Relaxed surfaces of ZrCuSi (Pnma)

Miller indices refer to the conventional cell with roughly a = 6.5 Å, b = 3.9 Å, c = 7.2 Å. A slab's termination, or an adsorbate's site, needn't be the most stable one. Unless it was free, the lattice is the bulk crystal's, which may come from another functional.

A (001) slab (4 Cu, 4 Si and 4 Zr atoms), relaxed in RPBE:
12
Lattice="3.9614 0 0 0 6.5706 0 0 0 21.248" pbc="T T F"
Cu 0.99 0.973 7.554
Si 0.99 5.041 7.793
Zr 2.971 3.236 8.325
Zr 2.971 6.437 9.158
Si 0.99 1.828 9.838
Cu 0.99 4.319 10.158
Cu 2.971 2.252 11.09
Si 2.971 4.743 11.41
Zr 0.99 0.134 12.09
Zr 0.99 3.334 12.923
Si 2.971 1.53 13.455
Cu 2.971 5.598 13.693

A (001) slab with H added as an adsorbate (8 Cu, 1 H, 8 Si and 8 Zr atoms), relaxed in RPBE with the first 12 atoms held:
25
Lattice="3.9614 6.5706 0 -3.9614 6.5706 0 0 0 21.248" pbc="T T F"
Cu -2.971 7.543 6.304
Cu 0.99 7.543 6.304
Si -2.971 5.041 6.543
Si 0.99 5.041 6.543
Zr -0.99 3.236 7.075
Zr -0.99 9.807 7.075
Zr -0.99 6.437 7.908
Zr 2.971 6.437 7.908
Si 0.99 1.828 8.588
Si 0.99 8.398 8.588
Cu 0.99 4.319 8.908
Cu 0.99 10.889 8.908
Cu -0.99 2.24 9.847
Cu -0.99 8.809 9.847
Si -0.984 4.735 10.145
Si -0.999 11.304 10.139
Zr 0.993 6.689 10.829
Zr -2.97 6.672 10.865
Zr 0.992 3.319 11.682
Zr 0.987 9.926 11.683
Si -0.971 8.099 12.19
Si 2.951 8.105 12.192
Cu -0.924 5.585 12.433
Cu 2.92 5.587 12.424
H -3.034 5.324 12.59

A (001) slab with CH3 added as an adsorbate (1 C, 8 Cu, 3 H, 8 Si and 8 Zr atoms), relaxed in RPBE with the first 12 atoms held:
28
Lattice="3.9614 6.5706 0 -3.9614 6.5706 0 0 0 21.248" pbc="T T F"
Cu -2.971 7.543 6.304
Cu 0.99 7.543 6.304
Si -2.971 5.041 6.543
Si 0.99 5.041 6.543
Zr -0.99 3.236 7.075
Zr -0.99 9.807 7.075
Zr -0.99 6.437 7.908
Zr 2.971 6.437 7.908
Si 0.99 1.828 8.588
Si 0.99 8.398 8.588
Cu 0.99 4.319 8.908
Cu 0.99 10.889 8.908
Cu -0.975 2.25 9.842
Cu -1.004 8.843 9.847
Si -0.996 4.751 10.161
Si -1.002 11.321 10.184
Zr -2.932 6.703 10.808
Zr 0.989 6.704 10.82
Zr 0.994 9.875 11.671
Zr 0.938 3.399 11.775
Si -1.01 8.1 12.184
Si 2.995 8.086 12.179
Cu -0.978 5.528 12.468
Cu 3.273 5.604 12.458
C 0.524 4.821 13.785
H 0.83 3.783 14.085
H 1.365 5.484 14.056
H -0.267 5.047 14.528

A (001) slab with CH3 added as an adsorbate (1 C, 8 Cu, 3 H, 8 Si and 8 Zr atoms), relaxed in RPBE with the first 12 atoms held:
28
Lattice="3.9614 6.5706 0 -3.9614 6.5706 0 0 0 21.248" pbc="T T F"
Cu -2.971 7.543 6.304
Cu 0.99 7.543 6.304
Si -2.971 5.041 6.543
Si 0.99 5.041 6.543
Zr -0.99 3.236 7.075
Zr -0.99 9.807 7.075
Zr -0.99 6.437 7.908
Zr 2.971 6.437 7.908
Si 0.99 1.828 8.588
Si 0.99 8.398 8.588
Cu 0.99 4.319 8.908
Cu 0.99 10.889 8.908
Cu -0.979 2.254 9.842
Cu -1.001 8.825 9.842
Si -0.994 4.746 10.16
Si -0.987 11.316 10.16
Zr -2.971 6.686 10.839
Zr 0.99 6.703 10.805
Zr 0.99 3.389 11.73
Zr 0.99 9.884 11.672
Si -1.009 8.102 12.179
Si 2.99 8.102 12.179
Cu -1.03 5.594 12.443
Cu 3.011 5.594 12.443
C 0.99 4.96 13.612
H 0.99 3.948 14.085
H 0.139 5.49 14.11
H 1.842 5.49 14.11

A (001) slab with CH3 added as an adsorbate (1 C, 8 Cu, 3 H, 8 Si and 8 Zr atoms), relaxed in RPBE with the first 12 atoms held:
28
Lattice="3.9614 6.5706 0 -3.9614 6.5706 0 0 0 21.248" pbc="T T F"
Cu -2.971 7.543 6.304
Cu 0.99 7.543 6.304
Si -2.971 5.041 6.543
Si 0.99 5.041 6.543
Zr -0.99 3.236 7.075
Zr -0.99 9.807 7.075
Zr -0.99 6.437 7.908
Zr 2.971 6.437 7.908
Si 0.99 1.828 8.588
Si 0.99 8.398 8.588
Cu 0.99 4.319 8.908
Cu 0.99 10.889 8.908
Cu -0.99 2.285 9.842
Cu -0.99 8.832 9.83
Si -0.99 4.746 10.176
Si -0.99 11.338 10.19
Zr -3.023 6.714 10.817
Zr 1.042 6.714 10.817
Zr 1.03 3.349 11.722
Zr 0.951 9.919 11.722
Si -0.99 8.053 12.15
Si 2.971 8.127 12.188
Cu -0.99 5.609 12.397
Cu 2.971 5.481 12.572
C -0.99 11.251 14.406
H -0.99 10.165 14.561
H 2.08 5.107 14.891
H -0.099 11.677 14.891
